Relaxed structures from a DFT study of a neutral As atom on Ge's site in clean Ge(001)-2×1, strained by −3.0% in its plane

They can include metastable forms and reference structures, such as a clean host or a free molecule. Learned potentials proposed many of the starting structures, and made any amorphous part.

A slab (AsGe111H16), relaxed in r2SCAN+rVV10 with the first 32 atoms held:
128
Lattice="10.975 0 0 0 10.975 0 0 0 32.5" pbc="T T F"
H 3.304 0.56 6
H 8.791 0.56 6
H 4.928 2.184 6
H 10.415 2.184 6
H 0.56 3.304 6
H 6.047 3.304 6
H 2.184 4.928 6
H 7.671 4.928 6
H 3.304 6.047 6
H 8.791 6.047 6
H 4.928 7.671 6
H 10.415 7.671 6
H 0.56 8.791 6
H 6.047 8.791 6
H 2.184 10.415 6
H 7.671 10.415 6
Ge 4.116 1.372 7.026
Ge 9.603 1.372 7.026
Ge 1.372 4.116 7.026
Ge 6.859 4.116 7.026
Ge 4.116 6.859 7.026
Ge 9.603 6.859 7.026
Ge 1.372 9.603 7.026
Ge 6.859 9.603 7.026
Ge 0 0 8.47
Ge 5.487 0 8.47
Ge 2.744 2.744 8.47
Ge 8.231 2.744 8.47
Ge 0 5.487 8.47
Ge 5.487 5.487 8.47
Ge 2.744 8.231 8.47
Ge 8.231 8.231 8.47
Ge 1.372 1.371 9.905
Ge 6.859 1.372 9.91
Ge 4.115 4.116 9.909
Ge 9.603 4.116 9.904
Ge 1.372 6.86 9.91
Ge 6.859 6.859 9.905
Ge 4.116 9.603 9.905
Ge 9.603 9.604 9.91
Ge 2.744 0 11.343
Ge 0 2.743 11.343
Ge 8.232 5.488 11.343
Ge 5.488 8.232 11.343
Ge 8.231 0 11.354
Ge 5.487 2.744 11.353
Ge 2.743 5.488 11.353
Ge 0 8.232 11.353
Ge 4.112 1.368 12.791
Ge 9.607 1.376 12.791
Ge 1.368 4.11 12.791
Ge 6.863 4.12 12.79
Ge 4.12 6.864 12.791
Ge 9.6 6.855 12.79
Ge 1.376 9.608 12.791
Ge 6.855 9.599 12.791
Ge 0.01 0.01 14.234
Ge 2.738 2.738 14.234
Ge 8.235 2.749 14.233
Ge 5.495 5.496 14.234
Ge 10.968 5.48 14.234
Ge 2.749 8.236 14.234
Ge 8.228 8.226 14.233
Ge 5.478 10.966 14.235
Ge 1.376 1.373 15.699
Ge 6.857 1.37 15.658
Ge 4.116 4.117 15.659
Ge 9.601 4.113 15.694
Ge 1.373 6.857 15.66
Ge 6.862 6.862 15.694
Ge 4.112 9.602 15.698
Ge 9.607 9.605 15.658
Ge 8.232 0 17.091
Ge 0 2.746 17.147
Ge 5.481 2.739 17.094
Ge 2.745 5.487 17.098
Ge 8.232 5.487 17.145
Ge 0.007 8.236 17.094
Ge 5.488 8.23 17.147
Ge 2.744 0 17.155
Ge 9.593 1.344 18.562
Ge 4.133 1.391 18.576
Ge 1.389 4.136 18.569
Ge 6.836 4.095 18.557
Ge 4.1 6.84 18.569
Ge 9.626 6.879 18.558
Ge 1.355 9.584 18.576
Ge 6.871 9.631 18.562
Ge 5.525 0.037 20.024
Ge 8.193 2.702 19.989
Ge 2.754 2.763 20.014
Ge 5.44 5.43 20.015
Ge 0.048 5.545 20.015
Ge 2.733 8.212 20.015
Ge 8.268 8.272 19.99
Ge 10.937 10.937 20.024
Ge 9.635 4.078 21.334
Ge 6.825 6.899 21.335
Ge 1.357 1.366 21.392
Ge 4.129 9.61 21.394
Ge 6.876 1.38 21.546
Ge 4.088 4.099 21.548
Ge 1.399 6.877 21.549
Ge 9.586 9.595 21.546
As 8.231 5.489 22.717
Ge 2.742 0.002 22.819
Ge 10.966 2.745 22.84
Ge 5.494 8.231 22.843
Ge 8.231 0 23.032
Ge 5.487 2.744 23.006
Ge 2.743 5.488 23.032
Ge 0 8.233 23.008
Ge 4.171 1.238 24.417
Ge 9.742 1.305 24.433
Ge 1.243 4.161 24.417
Ge 6.843 4.259 24.371
Ge 9.621 6.717 24.375
Ge 4.245 6.81 24.421
Ge 1.318 9.738 24.417
Ge 6.722 9.668 24.432
Ge 2.067 2.06 25.214
Ge 8.955 3.427 25.193
Ge 7.508 7.546 25.195
Ge 3.42 8.913 25.215
Ge 10.575 5.119 26.044
Ge 5.89 5.853 26.045
Ge 0.405 0.391 26.077
Ge 5.082 10.583 26.074

A slab (AsGe111H16), relaxed in r2SCAN+rVV10 with the first 32 atoms held:
128
Lattice="10.975 0 0 0 10.975 0 0 0 32.5" pbc="T T F"
H 3.304 0.56 6
H 8.791 0.56 6
H 4.928 2.184 6
H 10.415 2.184 6
H 0.56 3.304 6
H 6.047 3.304 6
H 2.184 4.928 6
H 7.671 4.928 6
H 3.304 6.047 6
H 8.791 6.047 6
H 4.928 7.671 6
H 10.415 7.671 6
H 0.56 8.791 6
H 6.047 8.791 6
H 2.184 10.415 6
H 7.671 10.415 6
Ge 4.116 1.372 7.026
Ge 9.603 1.372 7.026
Ge 1.372 4.116 7.026
Ge 6.859 4.116 7.026
Ge 4.116 6.859 7.026
Ge 9.603 6.859 7.026
Ge 1.372 9.603 7.026
Ge 6.859 9.603 7.026
Ge 0 0 8.47
Ge 5.487 0 8.47
Ge 2.744 2.744 8.47
Ge 8.231 2.744 8.47
Ge 0 5.487 8.47
Ge 5.487 5.487 8.47
Ge 2.744 8.231 8.47
Ge 8.231 8.231 8.47
Ge 1.372 1.372 9.904
Ge 6.86 1.372 9.91
Ge 4.115 4.116 9.912
Ge 9.603 4.116 9.903
Ge 1.372 6.859 9.91
Ge 6.859 6.859 9.904
Ge 4.116 9.603 9.904
Ge 9.603 9.603 9.911
Ge 2.744 0 11.341
Ge 0 2.744 11.341
Ge 8.232 5.488 11.342
Ge 5.488 8.231 11.341
Ge 8.231 0 11.355
Ge 5.489 2.743 11.355
Ge 2.743 5.488 11.355
Ge 0 8.231 11.355
Ge 4.112 1.365 12.791
Ge 9.609 1.377 12.791
Ge 1.365 4.111 12.791
Ge 6.867 4.12 12.791
Ge 4.12 6.867 12.791
Ge 9.597 6.855 12.791
Ge 1.378 9.609 12.791
Ge 6.855 9.597 12.791
Ge 0.007 0.006 14.234
Ge 2.734 2.733 14.232
Ge 8.245 2.754 14.236
Ge 5.495 5.495 14.23
Ge 10.966 5.481 14.235
Ge 2.754 8.244 14.237
Ge 8.222 8.222 14.237
Ge 5.482 10.966 14.235
Ge 1.371 1.37 15.699
Ge 6.866 1.368 15.653
Ge 4.115 4.115 15.65
Ge 9.606 4.119 15.708
Ge 1.369 6.865 15.653
Ge 6.856 6.855 15.7
Ge 4.12 9.605 15.708
Ge 9.603 9.602 15.658
Ge 8.233 -0.001 17.094
Ge 5.491 2.743 17.08
Ge 2.744 5.49 17.081
Ge 0 8.233 17.094
Ge 2.741 0.003 17.158
Ge 0.004 2.74 17.157
Ge 8.229 5.492 17.16
Ge 5.494 8.228 17.16
Ge 4.157 1.392 18.564
Ge 9.581 1.351 18.57
Ge 6.846 4.07 18.567
Ge 1.392 4.157 18.564
Ge 4.071 6.846 18.567
Ge 9.621 6.889 18.572
Ge 1.352 9.579 18.57
Ge 6.89 9.62 18.572
Ge 5.515 0.016 20.008
Ge 8.202 2.703 20.031
Ge 2.76 2.761 19.999
Ge 0.017 5.514 20.01
Ge 5.492 5.492 19.984
Ge 2.704 8.201 20.032
Ge 8.271 8.27 20.032
Ge 10.955 10.955 20.004
Ge 1.369 1.372 21.398
Ge 9.603 4.116 21.383
Ge 6.866 6.868 21.409
Ge 4.115 9.605 21.382
Ge 6.848 1.35 21.54
As 4.133 4.134 21.547
Ge 1.351 6.847 21.541
Ge 9.626 9.624 21.557
Ge 2.747 -0.001 22.804
Ge 10.971 2.749 22.806
Ge 8.249 5.492 22.812
Ge 5.492 8.252 22.811
Ge 8.236 0.006 23.044
Ge 0.007 8.235 23.045
Ge 5.514 2.72 23.063
Ge 2.72 5.514 23.065
Ge 3.951 1.414 24.409
Ge 9.565 1.522 24.411
Ge 1.415 3.951 24.41
Ge 7.017 4.094 24.413
Ge 9.468 6.909 24.415
Ge 4.096 7.018 24.412
Ge 6.912 9.466 24.416
Ge 1.525 9.565 24.409
Ge 0.69 0.689 25.211
Ge 10.301 4.813 25.218
Ge 6.184 6.183 25.227
Ge 4.821 10.305 25.221
Ge 2.356 2.354 26.084
Ge 8.634 3.135 26.074
Ge 7.851 7.849 26.077
Ge 3.14 8.638 26.071

A slab (AsGe111H16), relaxed in r2SCAN+rVV10 with the first 32 atoms held:
128
Lattice="10.975 0 0 0 10.975 0 0 0 32.5" pbc="T T F"
H 3.304 0.56 6
H 8.791 0.56 6
H 4.928 2.184 6
H 10.415 2.184 6
H 0.56 3.304 6
H 6.047 3.304 6
H 2.184 4.928 6
H 7.671 4.928 6
H 3.304 6.047 6
H 8.791 6.047 6
H 4.928 7.671 6
H 10.415 7.671 6
H 0.56 8.791 6
H 6.047 8.791 6
H 2.184 10.415 6
H 7.671 10.415 6
Ge 4.116 1.372 7.026
Ge 9.603 1.372 7.026
Ge 1.372 4.116 7.026
Ge 6.859 4.116 7.026
Ge 4.116 6.859 7.026
Ge 9.603 6.859 7.026
Ge 1.372 9.603 7.026
Ge 6.859 9.603 7.026
Ge 0 0 8.47
Ge 5.487 0 8.47
Ge 2.744 2.744 8.47
Ge 8.231 2.744 8.47
Ge 0 5.487 8.47
Ge 5.487 5.487 8.47
Ge 2.744 8.231 8.47
Ge 8.231 8.231 8.47
Ge 1.372 1.372 9.904
Ge 6.86 1.372 9.91
Ge 4.115 4.115 9.912
Ge 9.603 4.116 9.903
Ge 1.372 6.86 9.91
Ge 6.859 6.859 9.904
Ge 4.116 9.603 9.904
Ge 9.603 9.603 9.911
Ge 2.744 0 11.341
Ge 0 2.743 11.341
Ge 8.231 5.487 11.341
Ge 5.487 8.231 11.341
Ge 8.231 0 11.355
Ge 5.489 2.743 11.355
Ge 2.743 5.488 11.355
Ge 0 8.231 11.355
Ge 4.112 1.365 12.791
Ge 9.61 1.376 12.791
Ge 1.365 4.111 12.791
Ge 6.866 4.12 12.791
Ge 4.12 6.866 12.792
Ge 9.598 6.853 12.791
Ge 1.377 9.609 12.791
Ge 6.854 9.597 12.791
Ge 0.01 0.009 14.236
Ge 2.737 2.736 14.23
Ge 8.241 2.75 14.235
Ge 5.498 5.498 14.232
Ge 10.962 5.477 14.237
Ge 2.75 8.24 14.235
Ge 8.226 8.225 14.234
Ge 5.478 10.962 14.237
Ge 1.376 1.375 15.7
Ge 6.863 1.366 15.653
Ge 4.116 4.116 15.65
Ge 9.601 4.112 15.708
Ge 1.366 6.862 15.653
Ge 6.862 6.861 15.699
Ge 4.112 9.6 15.707
Ge 9.605 9.604 15.658
Ge 5.488 2.741 17.08
Ge 2.742 5.488 17.08
Ge 10.974 8.232 17.094
Ge 8.233 10.974 17.094
Ge 2.739 0.002 17.16
Ge 0.004 2.738 17.16
Ge 8.229 5.49 17.158
Ge 5.492 8.228 17.157
Ge 9.587 1.342 18.572
Ge 4.161 1.385 18.567
Ge 6.839 4.074 18.564
Ge 1.386 4.161 18.567
Ge 4.075 6.839 18.563
Ge 9.627 6.879 18.57
Ge 1.343 9.585 18.573
Ge 6.881 9.626 18.569
Ge 5.528 0.029 20.03
Ge 2.74 2.74 19.984
Ge 8.215 2.717 20.008
Ge 0.031 5.527 20.032
Ge 5.471 5.471 20
Ge 2.718 8.214 20.009
Ge 8.25 8.251 20.005
Ge 10.935 10.935 20.032
Ge 1.364 1.366 21.407
Ge 9.601 4.116 21.382
Ge 6.858 6.862 21.401
Ge 4.114 9.603 21.382
Ge 6.881 1.383 21.54
As 4.097 4.098 21.547
Ge 1.383 6.881 21.541
Ge 9.581 9.58 21.557
Ge 10.955 2.739 22.81
Ge 8.234 5.484 22.805
Ge 5.48 8.236 22.808
Ge 2.738 10.958 22.81
Ge 10.971 8.224 23.044
Ge 8.223 10.97 23.043
Ge 5.51 2.715 23.064
Ge 2.716 5.511 23.065
Ge 4.136 1.214 24.414
Ge 9.74 1.319 24.414
Ge 1.214 4.133 24.411
Ge 6.816 4.28 24.408
Ge 9.642 6.707 24.411
Ge 4.279 6.814 24.412
Ge 6.708 9.641 24.412
Ge 1.323 9.74 24.413
Ge 2.046 2.045 25.229
Ge 8.903 3.412 25.217
Ge 7.544 7.543 25.211
Ge 3.416 8.903 25.217
Ge 0.38 0.377 26.077
Ge 10.57 5.089 26.072
Ge 5.879 5.876 26.084
Ge 5.093 10.571 26.074

A slab (AsGe111H16), relaxed in r2SCAN+rVV10 with the first 32 atoms held:
128
Lattice="10.975 0 0 0 10.975 0 0 0 32.5" pbc="T T F"
H 3.304 0.56 6
H 8.791 0.56 6
H 4.928 2.184 6
H 10.415 2.184 6
H 0.56 3.304 6
H 6.047 3.304 6
H 2.184 4.928 6
H 7.671 4.928 6
H 3.304 6.047 6
H 8.791 6.047 6
H 4.928 7.671 6
H 10.415 7.671 6
H 0.56 8.791 6
H 6.047 8.791 6
H 2.184 10.415 6
H 7.671 10.415 6
Ge 4.116 1.372 7.026
Ge 9.603 1.372 7.026
Ge 1.372 4.116 7.026
Ge 6.859 4.116 7.026
Ge 4.116 6.859 7.026
Ge 9.603 6.859 7.026
Ge 1.372 9.603 7.026
Ge 6.859 9.603 7.026
Ge 0 0 8.47
Ge 5.487 0 8.47
Ge 2.744 2.744 8.47
Ge 8.231 2.744 8.47
Ge 0 5.487 8.47
Ge 5.487 5.487 8.47
Ge 2.744 8.231 8.47
Ge 8.231 8.231 8.47
Ge 1.372 1.372 9.905
Ge 6.859 1.372 9.91
Ge 4.115 4.116 9.909
Ge 9.604 4.115 9.904
Ge 1.372 6.859 9.91
Ge 6.859 6.859 9.905
Ge 4.115 9.603 9.904
Ge 9.603 9.603 9.91
Ge 2.744 0 11.343
Ge 0 2.744 11.343
Ge 8.232 5.487 11.343
Ge 5.487 8.232 11.343
Ge 8.232 0 11.353
Ge 5.487 2.744 11.353
Ge 2.744 5.487 11.353
Ge 0 8.232 11.353
Ge 4.111 1.369 12.791
Ge 9.608 1.376 12.791
Ge 1.369 4.111 12.791
Ge 6.865 4.118 12.791
Ge 4.118 6.865 12.791
Ge 9.6 6.854 12.791
Ge 1.376 9.608 12.791
Ge 6.855 9.6 12.791
Ge 0.006 0.006 14.235
Ge 2.734 2.734 14.236
Ge 8.241 2.751 14.236
Ge 5.493 5.493 14.23
Ge 10.973 5.484 14.234
Ge 2.751 8.241 14.236
Ge 8.223 8.223 14.233
Ge 5.484 10.973 14.234
Ge 1.369 1.369 15.701
Ge 6.863 1.372 15.663
Ge 4.116 4.116 15.656
Ge 9.611 4.116 15.695
Ge 1.373 6.863 15.663
Ge 6.857 6.857 15.695
Ge 4.116 9.61 15.695
Ge 9.601 9.6 15.658
Ge 5.486 2.746 17.094
Ge 2.747 5.486 17.094
Ge 8.235 5.487 17.142
Ge 5.488 8.234 17.142
Ge 10.973 8.236 17.099
Ge 8.236 10.972 17.099
Ge 2.744 0 17.154
Ge 0.001 2.744 17.153
Ge 4.135 1.398 18.567
Ge 9.583 1.353 18.571
Ge 1.399 4.135 18.567
Ge 6.862 4.085 18.563
Ge 4.086 6.861 18.563
Ge 9.627 6.866 18.569
Ge 1.354 9.581 18.572
Ge 6.867 9.627 18.568
Ge 5.51 0.034 20.011
Ge 8.191 2.693 20.03
Ge 2.792 2.792 20.018
Ge 5.443 5.443 19.978
Ge 0.035 5.51 20.012
Ge 2.694 8.19 20.031
Ge 8.297 8.297 20.009
Ge 10.957 10.958 20.009
Ge 1.385 1.387 21.382
Ge 9.61 4.102 21.364
As 6.857 6.86 21.367
Ge 4.101 9.611 21.365
Ge 6.842 1.354 21.56
Ge 4.133 4.134 21.565
Ge 1.355 6.841 21.561
Ge 9.632 9.63 21.573
Ge 2.75 0.011 22.815
Ge 0.007 2.752 22.817
Ge 8.269 5.474 22.818
Ge 5.473 8.272 22.82
Ge 8.238 0.01 23.039
Ge 5.483 2.741 23.035
Ge 2.741 5.483 23.037
Ge 0.011 8.237 23.04
Ge 3.971 1.426 24.419
Ge 9.57 1.519 24.413
Ge 1.427 3.97 24.422
Ge 6.98 4.091 24.396
Ge 9.467 6.92 24.41
Ge 4.094 6.98 24.397
Ge 6.925 9.465 24.413
Ge 1.521 9.57 24.411
Ge 0.692 0.69 25.22
Ge 10.297 4.81 25.197
Ge 6.192 6.19 25.226
Ge 4.819 10.302 25.201
Ge 8.62 3.163 26.032
Ge 3.168 8.625 26.029
Ge 2.358 2.355 26.086
Ge 7.86 7.855 26.085

A slab (AsGe111H16), relaxed in r2SCAN+rVV10 with the first 32 atoms held:
128
Lattice="10.975 0 0 0 10.975 0 0 0 32.5" pbc="T T F"
H 3.304 0.56 6
H 8.791 0.56 6
H 4.928 2.184 6
H 10.415 2.184 6
H 0.56 3.304 6
H 6.047 3.304 6
H 2.184 4.928 6
H 7.671 4.928 6
H 3.304 6.047 6
H 8.791 6.047 6
H 4.928 7.671 6
H 10.415 7.671 6
H 0.56 8.791 6
H 6.047 8.791 6
H 2.184 10.415 6
H 7.671 10.415 6
Ge 4.116 1.372 7.026
Ge 9.603 1.372 7.026
Ge 1.372 4.116 7.026
Ge 6.859 4.116 7.026
Ge 4.116 6.859 7.026
Ge 9.603 6.859 7.026
Ge 1.372 9.603 7.026
Ge 6.859 9.603 7.026
Ge 0 0 8.47
Ge 5.487 0 8.47
Ge 2.744 2.744 8.47
Ge 8.231 2.744 8.47
Ge 0 5.487 8.47
Ge 5.487 5.487 8.47
Ge 2.744 8.231 8.47
Ge 8.231 8.231 8.47
Ge 1.372 1.372 9.905
Ge 6.859 1.372 9.91
Ge 4.115 4.116 9.91
Ge 9.604 4.115 9.904
Ge 1.372 6.859 9.91
Ge 6.859 6.859 9.905
Ge 4.115 9.603 9.904
Ge 9.603 9.603 9.91
Ge 2.744 0 11.343
Ge 0 2.743 11.343
Ge 8.232 5.487 11.343
Ge 5.487 8.232 11.343
Ge 8.231 0 11.353
Ge 5.487 2.744 11.353
Ge 2.744 5.487 11.353
Ge 0 8.231 11.353
Ge 4.111 1.368 12.791
Ge 9.608 1.375 12.791
Ge 1.368 4.11 12.791
Ge 6.864 4.119 12.791
Ge 4.119 6.864 12.791
Ge 9.601 6.853 12.791
Ge 1.375 9.608 12.791
Ge 6.854 9.601 12.791
Ge 0.01 0.01 14.236
Ge 2.738 2.738 14.235
Ge 8.236 2.746 14.234
Ge 5.496 5.496 14.233
Ge 10.968 5.478 14.236
Ge 2.746 8.235 14.234
Ge 8.226 8.226 14.23
Ge 5.478 10.968 14.236
Ge 1.375 1.374 15.701
Ge 6.856 1.371 15.663
Ge 4.118 4.118 15.658
Ge 9.604 4.108 15.696
Ge 1.372 6.856 15.663
Ge 6.863 6.862 15.695
Ge 4.109 9.603 15.695
Ge 9.604 9.603 15.656
Ge 5.483 2.746 17.099
Ge 2.747 5.483 17.099
Ge 8.232 5.484 17.143
Ge 5.485 8.231 17.142
Ge 10.973 8.233 17.094
Ge 8.233 10.972 17.093
Ge 2.744 -0.001 17.154
Ge 0 2.743 17.154
Ge 9.585 1.345 18.567
Ge 4.137 1.391 18.572
Ge 1.392 4.137 18.571
Ge 6.853 4.092 18.569
Ge 4.093 6.852 18.569
Ge 9.635 6.857 18.564
Ge 1.346 9.583 18.567
Ge 6.858 9.634 18.563
Ge 5.529 0.049 20.031
Ge 8.209 2.709 20.011
Ge 2.761 2.761 20.009
Ge 5.422 5.421 20.01
Ge 0.051 5.527 20.031
Ge 2.71 8.208 20.012
Ge 8.276 8.276 19.977
Ge 10.927 10.927 20.019
Ge 1.356 1.359 21.383
Ge 9.616 4.108 21.364
As 6.858 6.863 21.367
Ge 4.107 9.617 21.366
Ge 6.877 1.39 21.56
Ge 4.087 4.088 21.574
Ge 1.39 6.877 21.561
Ge 9.585 9.584 21.565
Ge 10.965 2.735 22.817
Ge 8.244 5.45 22.815
Ge 5.446 8.246 22.821
Ge 2.734 10.969 22.817
Ge 8.234 0.002 23.035
Ge 5.48 2.732 23.04
Ge 2.732 5.481 23.041
Ge 0.002 8.234 23.036
Ge 4.15 1.224 24.414
Ge 9.747 1.315 24.422
Ge 1.224 4.147 24.413
Ge 6.798 4.253 24.407
Ge 9.627 6.737 24.396
Ge 4.251 6.795 24.413
Ge 6.739 9.625 24.398
Ge 1.318 9.747 24.42
Ge 2.051 2.05 25.22
Ge 8.904 3.417 25.198
Ge 7.529 7.527 25.227
Ge 3.42 8.904 25.199
Ge 10.553 5.094 26.031
Ge 5.097 10.554 26.032
Ge 0.386 0.384 26.086
Ge 5.863 5.859 26.083

A slab (AsGe111H16), relaxed in r2SCAN+rVV10 with the first 32 atoms held:
128
Lattice="10.975 0 0 0 10.975 0 0 0 32.5" pbc="T T F"
H 3.304 0.56 6
H 8.791 0.56 6
H 4.928 2.184 6
H 10.415 2.184 6
H 0.56 3.304 6
H 6.047 3.304 6
H 2.184 4.928 6
H 7.671 4.928 6
H 3.304 6.047 6
H 8.791 6.047 6
H 4.928 7.671 6
H 10.415 7.671 6
H 0.56 8.791 6
H 6.047 8.791 6
H 2.184 10.415 6
H 7.671 10.415 6
Ge 4.116 1.372 7.026
Ge 9.603 1.372 7.026
Ge 1.372 4.116 7.026
Ge 6.859 4.116 7.026
Ge 4.116 6.859 7.026
Ge 9.603 6.859 7.026
Ge 1.372 9.603 7.026
Ge 6.859 9.603 7.026
Ge 0 0 8.47
Ge 5.487 0 8.47
Ge 2.744 2.744 8.47
Ge 8.231 2.744 8.47
Ge 0 5.487 8.47
Ge 5.487 5.487 8.47
Ge 2.744 8.231 8.47
Ge 8.231 8.231 8.47
Ge 1.373 1.372 9.904
Ge 6.86 1.37 9.911
Ge 4.114 4.116 9.91
Ge 9.605 4.115 9.904
Ge 1.371 6.859 9.91
Ge 6.858 6.861 9.904
Ge 4.116 9.604 9.904
Ge 9.603 9.602 9.91
Ge 2.744 -0.001 11.343
Ge 0.004 2.744 11.344
Ge 8.233 5.488 11.339
Ge 5.488 8.235 11.344
Ge 5.487 2.743 11.352
Ge 2.741 5.487 11.356
Ge 0.001 8.232 11.355
Ge 8.231 10.972 11.356
Ge 4.112 1.368 12.791
Ge 9.612 1.373 12.789
Ge 1.368 4.109 12.799
Ge 6.865 4.12 12.785
Ge 4.116 6.869 12.789
Ge 9.598 6.854 12.79
Ge 1.378 9.607 12.792
Ge 6.855 9.598 12.799
Ge 0.007 0.004 14.235
Ge 2.738 2.729 14.242
Ge 8.243 2.753 14.225
Ge 5.493 5.494 14.223
Ge 10.966 5.486 14.239
Ge 2.753 8.242 14.238
Ge 8.226 8.219 14.24
Ge 5.478 10.973 14.239
Ge 1.371 1.365 15.704
Ge 6.881 1.368 15.656
Ge 4.112 4.133 15.657
Ge 9.612 4.098 15.7
Ge 1.372 6.863 15.659
Ge 6.836 6.862 15.699
Ge 4.117 9.608 15.704
Ge 9.605 9.6 15.66
Ge 5.463 2.716 17.078
Ge 2.734 5.487 17.099
Ge 8.257 5.513 17.135
Ge 10.971 8.227 17.095
Ge 8.232 10.965 17.1
Ge 2.745 0 17.159
Ge 0.01 2.742 17.162
Ge 5.487 8.24 17.162
Ge 9.583 1.348 18.562
Ge 4.129 1.391 18.6
Ge 1.398 4.134 18.581
As 6.841 4.09 18.573
Ge 4.085 6.844 18.561
Ge 9.627 6.889 18.6
Ge 1.351 9.574 18.579
Ge 6.885 9.622 18.581
Ge 5.507 0.011 20.021
Ge 2.779 2.787 20.041
Ge 0.031 5.508 20.021
Ge 5.446 5.493 20.042
Ge 2.7 8.184 20.041
Ge 8.277 8.285 20.041
Ge 10.953 10.954 20.021
Ge 8.213 2.676 20.064
Ge 1.374 1.373 21.389
Ge 9.6 4.132 21.395
Ge 6.885 6.867 21.395
Ge 4.103 9.597 21.391
Ge 6.815 1.345 21.575
Ge 4.135 4.116 21.572
Ge 1.352 6.839 21.569
Ge 9.629 9.625 21.569
Ge 2.74 0 22.814
Ge 10.962 2.731 22.804
Ge 8.229 5.487 22.83
Ge 5.476 8.222 22.803
Ge 8.234 -0.001 23.041
Ge 2.746 5.488 23.042
Ge 0.001 8.23 23.049
Ge 5.485 2.742 23.064
Ge 3.964 1.406 24.421
Ge 9.557 1.514 24.417
Ge 1.41 3.962 24.399
Ge 7.004 4.073 24.428
Ge 9.462 6.903 24.421
Ge 4.075 6.999 24.414
Ge 6.898 9.45 24.4
Ge 1.518 9.56 24.416
Ge 0.683 0.682 25.215
Ge 10.291 4.798 25.21
Ge 6.175 6.176 25.223
Ge 4.803 10.283 25.216
Ge 2.343 2.353 26.069
Ge 8.628 3.133 26.08
Ge 7.84 7.847 26.074
Ge 3.137 8.619 26.072

A slab (AsGe111H16), relaxed in r2SCAN+rVV10 with the first 32 atoms held:
128
Lattice="10.975 0 0 0 10.975 0 0 0 32.5" pbc="T T F"
H 3.304 0.56 6
H 8.791 0.56 6
H 4.928 2.184 6
H 10.415 2.184 6
H 0.56 3.304 6
H 6.047 3.304 6
H 2.184 4.928 6
H 7.671 4.928 6
H 3.304 6.047 6
H 8.791 6.047 6
H 4.928 7.671 6
H 10.415 7.671 6
H 0.56 8.791 6
H 6.047 8.791 6
H 2.184 10.415 6
H 7.671 10.415 6
Ge 4.116 1.372 7.026
Ge 9.603 1.372 7.026
Ge 1.372 4.116 7.026
Ge 6.859 4.116 7.026
Ge 4.116 6.859 7.026
Ge 9.603 6.859 7.026
Ge 1.372 9.603 7.026
Ge 6.859 9.603 7.026
Ge 0 0 8.47
Ge 5.487 0 8.47
Ge 2.744 2.744 8.47
Ge 8.231 2.744 8.47
Ge 0 5.487 8.47
Ge 5.487 5.487 8.47
Ge 2.744 8.231 8.47
Ge 8.231 8.231 8.47
Ge 1.373 1.372 9.904
Ge 6.86 1.37 9.911
Ge 4.114 4.116 9.91
Ge 9.605 4.115 9.904
Ge 1.371 6.859 9.91
Ge 6.859 6.861 9.904
Ge 4.116 9.604 9.904
Ge 9.603 9.602 9.91
Ge 2.744 0 11.343
Ge 0.003 2.744 11.344
Ge 8.232 5.488 11.339
Ge 5.488 8.235 11.344
Ge 5.487 2.743 11.352
Ge 2.741 5.487 11.356
Ge 0 8.231 11.355
Ge 8.231 10.972 11.356
Ge 4.112 1.367 12.791
Ge 9.613 1.372 12.789
Ge 1.367 4.11 12.799
Ge 6.864 4.121 12.785
Ge 4.117 6.868 12.789
Ge 9.598 6.853 12.79
Ge 1.377 9.608 12.792
Ge 6.854 9.599 12.799
Ge 0.012 0.009 14.238
Ge 2.742 2.733 14.239
Ge 8.238 2.749 14.223
Ge 5.497 5.499 14.226
Ge 10.962 5.481 14.241
Ge 2.749 8.238 14.235
Ge 8.23 8.222 14.238
Ge 5.473 10.969 14.243
Ge 1.378 1.372 15.705
Ge 6.877 1.367 15.657
Ge 4.113 4.136 15.657
Ge 9.606 4.091 15.7
Ge 1.37 6.86 15.66
Ge 6.843 6.868 15.701
Ge 4.11 9.6 15.705
Ge 9.607 9.602 15.659
Ge 5.46 2.718 17.079
Ge 2.734 5.487 17.1
Ge 8.258 5.511 17.136
Ge 10.971 8.226 17.095
Ge 8.231 10.964 17.098
Ge 2.745 -0.001 17.159
Ge 0.009 2.742 17.163
Ge 5.486 8.24 17.163
Ge 9.588 1.339 18.561
Ge 4.136 1.384 18.6
Ge 1.391 4.14 18.582
As 6.834 4.096 18.573
Ge 4.092 6.838 18.563
Ge 9.635 6.881 18.601
Ge 1.344 9.581 18.579
Ge 6.878 9.629 18.58
Ge 5.531 0.033 20.042
Ge 8.236 2.699 20.04
Ge 2.756 2.763 20.021
Ge 0.055 5.531 20.043
Ge 2.722 8.208 20.022
Ge 8.253 8.262 20.019
Ge 10.929 10.93 20.042
Ge 5.421 5.469 20.066
Ge 1.366 1.36 21.39
Ge 9.608 4.139 21.393
Ge 6.875 6.859 21.395
Ge 4.115 9.606 21.392
Ge 6.858 1.391 21.572
Ge 4.088 4.071 21.577
Ge 1.394 6.884 21.571
Ge 9.584 9.582 21.569
Ge 10.963 2.731 22.802
Ge 8.23 5.486 22.826
Ge 5.474 8.219 22.806
Ge 2.741 10.973 22.817
Ge 8.231 0.001 23.041
Ge 2.743 5.489 23.045
Ge -0.001 8.231 23.05
Ge 5.485 2.742 23.066
Ge 4.15 1.22 24.424
Ge 9.742 1.329 24.414
Ge 1.217 4.148 24.398
Ge 6.82 4.262 24.425
Ge 9.648 6.714 24.421
Ge 4.259 6.812 24.419
Ge 6.706 9.64 24.399
Ge 1.329 9.747 24.417
Ge 2.046 2.051 25.214
Ge 8.92 3.428 25.225
Ge 7.546 7.549 25.212
Ge 3.429 8.914 25.217
Ge 0.382 0.387 26.074
Ge 10.592 5.092 26.074
Ge 5.882 5.885 26.079
Ge 5.099 10.574 26.071
